Relaxed structures: I41/a HfGeO4(112) on P-4m2 InGaSb2(100) [zincblende (110)]

2 cells of HfGeO4(112) on 3 of InGaSb2(100), with [11-1] along [001]; the film is strained by +2.2% and −2.7% in the plane and +0.4% along its normal. The learned potential PET-MAD placed the film on the substrate, for up to three pairs of terminations. DFT then relaxed up to 6 Å on each side of the interface, with the rest of the substrate held and the rest of the film rigid, and the same atoms of each slab alone.

The interface (15 Ga, 28 Ge, 28 Hf, 15 In, 112 O and 30 Sb atoms), relaxed in r2SCAN+rVV10:
228
Lattice="0 6.3882 0 -13.3339 0 0 0 0 56" pbc="T T F"
Sb -11.119 4.46 7.337
Sb -6.674 4.46 7.337
Sb -2.229 4.46 7.337
In -8.896 5.939 8.088
In -4.452 5.939 8.088
In -0.007 5.939 8.088
Ga -11.106 3.246 9.72
Ga -6.662 3.246 9.72
Ga -2.217 3.246 9.72
Sb -13.331 1.752 9.78
Sb -8.886 1.752 9.78
Sb -4.441 1.752 9.78
In -8.889 0 11.997
In -4.445 0 11.997
In 0 0 11.997
Sb -11.112 4.681 11.997
Sb -6.667 4.681 11.997
Sb -2.222 4.681 11.997
Sb -8.889 1.708 14.22
Sb -4.445 1.708 14.22
Sb 0 1.708 14.22
Ga -11.112 3.194 14.22
Ga -6.667 3.194 14.22
Ga -2.222 3.194 14.22
In -8.889 0 16.442
In -4.445 0 16.442
In 0 0 16.442
Sb -11.112 4.681 16.442
Sb -6.667 4.681 16.442
Sb -2.222 4.681 16.442
Sb -8.889 1.708 18.664
Sb -4.445 1.708 18.664
Sb 0 1.708 18.664
Ga -11.112 3.194 18.664
Ga -6.667 3.194 18.664
Ga -2.222 3.194 18.664
In -8.889 0 20.886
In -4.445 0 20.886
In 0 0 20.886
Sb -11.112 4.681 20.886
Sb -6.667 4.681 20.886
Sb -2.222 4.681 20.886
Sb -13.32 1.859 22.937
Ga -2.307 3.145 23.061
Ga -11.011 3.187 23.079
Sb -8.857 1.636 23.208
Sb -4.499 1.65 23.201
Ga -6.689 3.218 23.15
In -0.037 6.383 24.919
Sb -11.192 4.722 25.222
Sb -2.163 4.686 25.202
Sb -6.725 4.741 25.401
In -4.391 6.287 25.469
In -9.01 0.008 25.577
Sb -0.028 1.301 27.314
Ga -11.562 3.154 27.307
Ga -1.796 3.195 27.345
Sb -4.1 1.911 27.413
Ga -6.538 3.044 27.44
Sb -9.124 1.955 27.605
O -12.212 3.587 29.018
O -6.004 3.472 29.181
O -1.649 3.515 29.269
O -3.499 5.529 29.435
O -10.117 5.55 29.439
O -8.526 3.383 29.816
O -7.173 5.989 29.888
O -0.465 5.996 29.933
Ge -3.683 1.917 30.062
Ge -10.159 2.065 30.13
Ge -1.968 5.07 30.169
O -11.695 1.058 30.317
Hf -0.232 1.949 30.263
Hf -11.896 5.136 30.303
Ge -8.66 5.088 30.267
Hf -5.299 5.08 30.329
O -5.16 0.95 30.42
Hf -6.996 1.976 30.497
O -2.175 1.365 30.864
O -4.011 3.409 31.046
O -8.86 1.254 31.077
O -10.749 3.432 31.169
O -0.079 3.719 31.355
O -6.638 3.719 31.534
O -2.281 5.215 31.944
O -8.954 5.203 32.033
O -0.105 1.155 32.327
O -6.768 1.147 32.438
O -11.715 5.431 32.377
O -5.002 5.419 32.363
O -10.534 1.531 33.016
O -3.846 1.528 32.95
Hf -1.991 0.613 33.099
Hf -3.656 3.785 33.123
Ge -0.346 3.878 33.102
Ge -11.996 0.593 33.183
Hf -8.697 0.588 33.153
Ge -5.287 0.559 33.203
Hf -10.337 3.795 33.16
Ge -7.018 3.846 33.239
O -1.79 2.886 33.309
O -8.468 2.876 33.356
O -12.232 3.261 33.889
O -5.519 3.259 33.941
O -0.654 5.408 33.945
O -7.299 5.404 33.991
O -10.034 5.609 34.284
O -3.371 5.615 34.265
O -12.319 0.737 34.914
O -5.652 0.737 34.914
O -8.373 0.955 35.221
O -1.706 0.955 35.221
O -10.146 3.096 35.283
O -3.479 3.096 35.283
O -7.222 3.447 35.843
O -0.555 3.447 35.843
Hf -12.023 2.538 36.024
Hf -5.356 2.538 36.024
Hf -7.008 5.733 36.046
Hf -0.341 5.733 36.046
Ge -10.348 5.781 36.016
Ge -3.681 5.781 36.016
Ge -8.681 2.491 36.053
Ge -2.014 2.491 36.053
O -11.807 4.828 36.227
O -5.14 4.828 36.227
O -10.659 0.928 36.849
O -3.992 0.928 36.849
O -8.884 5.177 36.787
O -2.217 5.177 36.787
O -6.713 1.148 37.154
O -0.046 1.148 37.154
O -8.986 2.657 37.792
O -2.318 2.657 37.792
O -11.707 2.875 38.099
O -5.04 2.875 38.099
O -6.813 5.016 38.162
O -0.146 5.016 38.162
O -10.555 5.367 38.722
O -3.888 5.367 38.722
Hf -10.342 1.265 38.925
Ge -7.014 1.313 38.894
Hf -3.675 1.265 38.925
Ge -0.347 1.313 38.894
Ge -12.014 4.412 38.932
Ge -5.348 4.412 38.932
Hf -8.689 4.458 38.902
Hf -2.022 4.458 38.902
O -8.474 0.36 39.106
O -1.807 0.36 39.106
O -12.218 0.709 39.665
O -5.551 0.709 39.665
O -7.325 2.848 39.727
O -0.658 2.848 39.727
O -10.047 3.069 40.032
O -3.38 3.069 40.032
O -12.319 4.577 40.671
O -5.652 4.577 40.671
O -10.146 0.548 41.04
O -3.479 0.548 41.04
O -8.373 4.796 40.978
O -1.706 4.796 40.978
O -7.222 0.899 41.6
O -0.555 0.899 41.6
Ge -10.348 3.233 41.773
Hf -7.008 3.185 41.803
Ge -3.681 3.233 41.773
Hf -0.341 3.185 41.803
Ge -8.681 6.332 41.81
Ge -2.014 6.332 41.81
Hf -12.023 6.379 41.781
Hf -5.356 6.379 41.781
O -11.807 2.281 41.984
O -5.14 2.281 41.984
O -8.884 2.629 42.544
O -2.217 2.629 42.544
O -10.659 4.769 42.606
O -3.992 4.769 42.606
O -6.713 4.989 42.91
O -0.046 4.989 42.91
O -8.989 0.098 43.549
O -2.322 0.098 43.549
O -11.71 0.328 43.852
O -5.043 0.328 43.852
O -6.816 2.464 43.903
O -0.149 2.464 43.903
O -10.562 2.873 44.476
O -3.895 2.873 44.476
Ge -11.999 1.88 44.648
Hf -8.699 1.899 44.625
Ge -5.332 1.88 44.648
Hf -2.032 1.899 44.625
Ge -7.081 5.18 44.639
Ge -0.414 5.18 44.639
Hf -10.398 5.152 44.728
Hf -3.731 5.152 44.728
O -8.53 4.221 44.868
O -1.863 4.221 44.868
O -7.324 0.31 45.49
O -0.657 0.31 45.49
O -12.324 4.58 45.499
O -5.657 4.58 45.499
O -10.083 0.575 45.846
O -3.416 0.575 45.846
O -12.252 2.019 46.375
O -5.585 2.019 46.375
O -8.224 2.289 46.587
O -1.557 2.289 46.587
O -10.239 4.55 46.809
O -3.572 4.55 46.809
Ge -8.89 3.651 47.45
Ge -2.223 3.651 47.45
Hf -12.175 3.733 47.514
Hf -5.508 3.733 47.514
Ge -10.33 0.768 47.642
Hf -7.019 0.773 47.602
Ge -3.663 0.768 47.642
Hf -0.353 0.773 47.602
O -7.425 4.636 47.683
O -0.758 4.636 47.683
O -11.826 6.229 48.032
O -5.159 6.229 48.032
O -10.305 2.573 48.208
O -3.638 2.573 48.208
O -8.836 0.317 48.392
O -2.169 0.317 48.392
O -13.104 2.359 48.643
O -6.437 2.359 48.643

The strained slab of I41/a HfGeO4(112) alone (28 Ge, 28 Hf and 112 O atoms), relaxed in r2SCAN+rVV10:
168
Lattice="0 6.3882 0 -13.3339 0 0 0 0 33.6" pbc="T T F"
O -2.264 2.485 7.006
O -12.739 3.412 7.016
O -5.363 3.199 7.215
O -3.462 5.366 7.373
O -8.225 3.329 7.473
O -10.198 5.394 7.456
O -0.553 6.119 7.716
O -7.155 5.929 7.802
Ge -3.793 2.266 7.875
Hf -0.468 2.06 8.017
O -11.847 0.974 8.059
Hf -12.086 4.931 8.084
Ge -8.641 4.926 8.081
O -5.025 0.946 8.155
Hf -6.903 1.976 8.252
Hf -5.268 5.036 8.252
Ge -2.16 5.845 8.358
Ge -10.505 1.716 8.811
O -8.839 1.242 8.947
O -2.367 1.156 9.002
O -10.775 3.408 9.117
O -3.928 3.468 9.189
O -0.196 3.712 9.29
O -6.618 3.677 9.428
O -8.92 5.158 9.916
O -2.232 5.26 10.039
O -11.762 5.371 10.238
O -6.752 1.143 10.298
O -0.162 1.171 10.259
O -4.997 5.47 10.304
O -10.641 1.373 10.687
Hf -8.623 0.553 11.047
O -3.871 1.59 11.027
Ge -0.354 3.882 11.033
Ge -12.166 0.453 11.129
Ge -5.292 0.602 11.142
Hf -2.032 0.677 11.118
Ge -7.051 3.836 11.116
Hf -3.664 3.83 11.132
Hf -10.351 3.896 11.118
O -8.52 2.854 11.259
O -1.79 2.922 11.333
O -12.212 3.267 11.818
O -5.571 3.299 11.899
O -7.345 5.398 11.921
O -0.539 5.442 11.902
O -10.072 5.667 12.216
O -3.358 5.651 12.251
O -12.329 0.761 12.869
O -5.662 0.761 12.869
O -8.383 0.98 13.176
O -1.716 0.98 13.176
O -10.156 3.121 13.238
O -3.489 3.121 13.238
O -7.232 3.472 13.798
O -0.565 3.472 13.798
Ge -8.691 2.516 14.008
Ge -2.024 2.516 14.008
Hf -12.033 2.563 13.979
Hf -5.366 2.563 13.979
Ge -10.358 5.806 13.971
Hf -7.018 5.758 14.001
Ge -3.691 5.806 13.971
Hf -0.351 5.758 14.001
O -11.817 4.853 14.182
O -5.15 4.853 14.182
O -8.894 5.202 14.742
O -2.227 5.202 14.742
O -10.669 0.953 14.804
O -4.002 0.953 14.804
O -6.723 1.173 15.109
O -0.056 1.173 15.109
O -8.996 2.682 15.748
O -2.329 2.682 15.748
O -11.717 2.9 16.054
O -5.05 2.9 16.054
O -6.823 5.041 16.117
O -0.156 5.041 16.117
O -10.566 5.392 16.677
O -3.898 5.392 16.677
Ge -7.025 1.338 16.849
Ge -0.357 1.338 16.849
Hf -10.352 1.29 16.88
Hf -3.685 1.29 16.88
Ge -12.025 4.437 16.887
Ge -5.358 4.437 16.887
Hf -8.699 4.483 16.857
Hf -2.032 4.483 16.857
O -8.484 0.385 17.061
O -1.817 0.385 17.061
O -12.228 0.734 17.62
O -5.561 0.734 17.62
O -7.335 2.873 17.682
O -0.668 2.873 17.682
O -10.057 3.094 17.987
O -3.39 3.094 17.987
O -12.329 4.602 18.626
O -5.662 4.602 18.626
O -8.383 4.821 18.933
O -1.716 4.821 18.933
O -10.156 0.573 18.995
O -3.489 0.573 18.995
O -7.232 0.924 19.555
O -0.565 0.924 19.555
Hf -12.033 0.015 19.736
Hf -5.366 0.015 19.736
Ge -10.358 3.258 19.728
Ge -3.691 3.258 19.728
Hf -7.018 3.21 19.758
Hf -0.351 3.21 19.758
Ge -8.691 6.357 19.765
Ge -2.024 6.357 19.765
O -11.817 2.306 19.939
O -5.15 2.306 19.939
O -8.894 2.654 20.498
O -2.227 2.654 20.498
O -10.669 4.793 20.561
O -4.002 4.793 20.561
O -6.723 5.014 20.866
O -0.056 5.014 20.866
O -8.999 0.123 21.504
O -2.332 0.123 21.504
O -11.72 0.353 21.807
O -5.053 0.353 21.807
O -6.826 2.489 21.858
O -0.159 2.489 21.858
O -10.572 2.897 22.431
O -3.905 2.897 22.431
Ge -12.009 1.905 22.603
Hf -8.709 1.924 22.58
Ge -5.343 1.905 22.603
Hf -2.042 1.924 22.58
Ge -7.091 5.205 22.594
Ge -0.424 5.205 22.594
Hf -10.408 5.177 22.683
Hf -3.741 5.177 22.683
O -8.54 4.246 22.823
O -1.873 4.246 22.823
O -7.334 0.335 23.445
O -0.667 0.335 23.445
O -12.334 4.605 23.454
O -5.667 4.605 23.454
O -10.093 0.6 23.801
O -3.426 0.6 23.801
O -12.262 2.044 24.33
O -5.595 2.044 24.33
O -8.234 2.314 24.542
O -1.567 2.314 24.542
O -10.249 4.575 24.764
O -3.582 4.575 24.764
Ge -8.9 3.675 25.405
Ge -2.233 3.675 25.405
Hf -12.185 3.758 25.469
Hf -5.518 3.758 25.469
Ge -10.34 0.793 25.597
Hf -7.03 0.798 25.557
Ge -3.673 0.793 25.597
Hf -0.363 0.798 25.557
O -7.435 4.661 25.638
O -0.768 4.661 25.638
O -11.836 6.254 25.987
O -5.169 6.254 25.987
O -10.315 2.598 26.163
O -3.648 2.598 26.163
O -8.846 0.342 26.347
O -2.179 0.342 26.347
O -13.114 2.384 26.598
O -6.447 2.384 26.598

The interface (15 Ga, 28 Ge, 28 Hf, 15 In, 112 O and 30 Sb atoms), relaxed in r2SCAN+rVV10:
228
Lattice="0 6.3882 0 -13.3339 0 0 0 0 56" pbc="T T F"
Sb -8.892 1.559 7.228
Sb -4.447 1.559 7.228
Sb -0.003 1.559 7.228
Ga -11.115 2.757 8.088
Ga -6.67 2.757 8.088
Ga -2.225 2.757 8.088
In -13.331 0.079 9.661
In -8.887 0.079 9.661
In -4.442 0.079 9.661
Sb -11.112 4.736 9.821
Sb -6.668 4.736 9.821
Sb -2.223 4.736 9.821
Sb -8.889 1.708 11.988
Sb -4.445 1.708 11.988
Sb 0 1.708 11.988
Ga -11.112 3.194 11.988
Ga -6.667 3.194 11.988
Ga -2.222 3.194 11.988
In -8.889 0 14.211
In -4.445 0 14.211
In 0 0 14.211
Sb -11.112 4.681 14.211
Sb -6.667 4.681 14.211
Sb -2.222 4.681 14.211
Sb -8.889 1.708 16.433
Sb -4.445 1.708 16.433
Sb 0 1.708 16.433
Ga -11.112 3.194 16.433
Ga -6.667 3.194 16.433
Ga -2.222 3.194 16.433
In -8.889 0 18.655
In -4.445 0 18.655
In 0 0 18.655
Sb -11.112 4.681 18.655
Sb -6.667 4.681 18.655
Sb -2.222 4.681 18.655
Sb -8.889 1.708 20.878
Sb -4.445 1.708 20.878
Sb 0 1.708 20.878
Ga -11.112 3.194 20.878
Ga -6.667 3.194 20.878
Ga -2.222 3.194 20.878
Sb -2.217 4.802 22.933
Sb -11.073 4.661 23.15
In -4.544 6.331 23.058
In -13.254 6.386 23.088
In -8.897 0.083 23.195
Sb -6.74 4.633 23.176
Ga -2.279 3.223 24.983
Sb -4.408 1.724 25.2
Sb -0.097 1.747 25.252
Ga -11.249 3.22 25.431
Sb -8.938 1.821 25.466
Ga -6.602 3.15 25.462
In -3.98 0.007 27.314
Sb -2.214 4.283 27.315
In -0.313 6.279 27.297
Sb -6.366 4.965 27.408
In -8.914 6.172 27.371
Sb -11.323 4.717 27.646
O -1.212 0.168 29.225
O -8.234 0.06 29.344
O -3.934 0.138 29.489
O -12.4 2.124 29.541
O -5.758 2.149 29.54
O -10.822 6.359 29.889
O -9.439 2.572 29.992
O -2.721 2.642 30.038
Ge -5.932 4.951 30.138
Ge -4.233 1.726 30.304
Ge -12.403 5.114 30.273
Ge -10.935 1.691 30.378
Hf -7.556 1.686 30.442
Hf -0.846 1.755 30.439
O -0.593 4.101 30.396
Hf -2.481 5.017 30.379
O -7.407 3.964 30.496
Hf -9.227 4.986 30.598
O -4.439 4.374 30.958
O -6.278 0.028 31.172
O -11.112 4.258 31.173
O -12.996 0.072 31.312
O -2.32 0.362 31.518
O -8.932 0.345 31.649
O -11.214 1.831 32.144
O -4.547 1.857 32.073
O -2.358 4.185 32.432
O -7.267 2.042 32.479
O -0.635 2.076 32.503
O -9.018 4.158 32.544
O -6.105 4.544 33.07
O -12.787 4.554 33.132
Hf -5.92 0.414 33.239
Hf -4.251 3.638 33.215
Hf -12.592 0.434 33.295
Ge -2.607 0.508 33.252
Hf -10.95 3.609 33.265
Ge -7.541 3.569 33.323
Ge -0.921 3.624 33.303
Ge -9.28 0.475 33.357
O -4.051 5.903 33.432
O -10.728 5.889 33.479
O -1.152 6.282 34.024
O -9.561 2.035 34.109
O -2.915 2.046 34.071
O -7.78 6.277 34.058
O -12.286 2.245 34.406
O -5.635 2.25 34.384
O -7.911 3.758 35.034
O -1.244 3.758 35.034
O -10.632 3.977 35.341
O -3.965 3.977 35.341
O -12.405 6.118 35.404
O -5.738 6.118 35.404
O -9.48 0.081 35.964
O -2.814 0.081 35.964
Ge -12.606 2.414 36.136
Ge -5.939 2.414 36.136
Hf -7.614 5.56 36.144
Hf -0.947 5.56 36.144
Hf -9.267 2.366 36.166
Hf -2.6 2.366 36.166
Ge -10.94 5.513 36.174
Ge -4.273 5.513 36.174
O -7.399 1.462 36.347
O -0.732 1.462 36.347
O -11.143 1.811 36.907
O -4.476 1.811 36.907
O -12.917 3.95 36.969
O -6.25 3.95 36.969
O -8.972 4.17 37.274
O -2.305 4.17 37.274
O -11.244 5.679 37.913
O -4.577 5.679 37.913
O -7.298 5.897 38.22
O -0.631 5.897 38.22
O -9.071 1.65 38.282
O -2.404 1.65 38.282
O -12.814 2.001 38.842
O -6.147 2.001 38.842
Hf -10.948 1.092 39.022
Hf -4.281 1.092 39.022
Hf -12.6 4.287 39.045
Ge -9.273 4.335 39.014
Hf -5.933 4.287 39.045
Ge -2.606 4.335 39.014
Ge -7.606 1.046 39.052
Ge -0.939 1.046 39.052
O -10.732 3.382 39.226
O -4.065 3.382 39.226
O -7.809 3.731 39.785
O -1.142 3.731 39.785
O -9.584 5.87 39.848
O -2.917 5.87 39.848
O -12.305 6.091 40.152
O -5.638 6.091 40.152
O -7.911 1.211 40.791
O -1.244 1.211 40.791
O -10.632 1.429 41.098
O -3.965 1.429 41.098
O -12.405 3.57 41.161
O -5.738 3.57 41.161
O -9.48 3.921 41.721
O -2.814 3.921 41.721
Ge -10.94 2.966 41.931
Hf -7.614 3.012 41.901
Ge -4.273 2.966 41.931
Hf -0.947 3.012 41.901
Hf -9.267 6.207 41.923
Hf -2.6 6.207 41.923
Ge -12.606 6.255 41.893
Ge -5.939 6.255 41.893
O -7.399 5.303 42.104
O -0.732 5.303 42.104
O -12.917 1.402 42.726
O -6.25 1.402 42.726
O -11.143 5.651 42.664
O -4.476 5.651 42.664
O -8.972 1.623 43.031
O -2.305 1.623 43.031
O -11.248 3.12 43.669
O -4.581 3.12 43.669
O -7.301 3.35 43.973
O -0.634 3.35 43.973
O -9.075 5.486 44.023
O -2.408 5.486 44.023
O -12.82 5.894 44.596
O -6.153 5.894 44.596
Hf -10.957 4.921 44.745
Hf -4.29 4.921 44.745
Hf -12.656 1.786 44.849
Ge -9.339 1.814 44.759
Hf -5.989 1.786 44.849
Ge -2.672 1.814 44.759
Ge -7.591 4.902 44.768
Ge -0.924 4.902 44.768
O -10.788 0.855 44.988
O -4.121 0.855 44.988
O -7.915 1.214 45.62
O -1.248 1.214 45.62
O -9.582 3.332 45.611
O -2.915 3.332 45.611
O -12.341 3.597 45.966
O -5.674 3.597 45.966
O -7.843 5.041 46.496
O -1.176 5.041 46.496
O -10.482 5.311 46.707
O -3.815 5.311 46.707
O -12.497 1.184 46.929
O -5.83 1.184 46.929
Ge -11.149 0.284 47.57
Ge -4.482 0.284 47.57
Hf -7.767 0.367 47.634
Hf -1.1 0.367 47.634
Hf -9.278 3.795 47.723
Hf -2.611 3.795 47.723
O -9.684 1.27 47.804
O -3.017 1.27 47.804
Ge -12.588 3.79 47.762
Ge -5.922 3.79 47.762
O -7.417 2.863 48.152
O -0.75 2.863 48.152
O -12.564 5.595 48.328
O -5.897 5.595 48.328
O -11.095 3.339 48.512
O -4.428 3.339 48.512
O -8.696 5.381 48.763
O -2.029 5.381 48.763
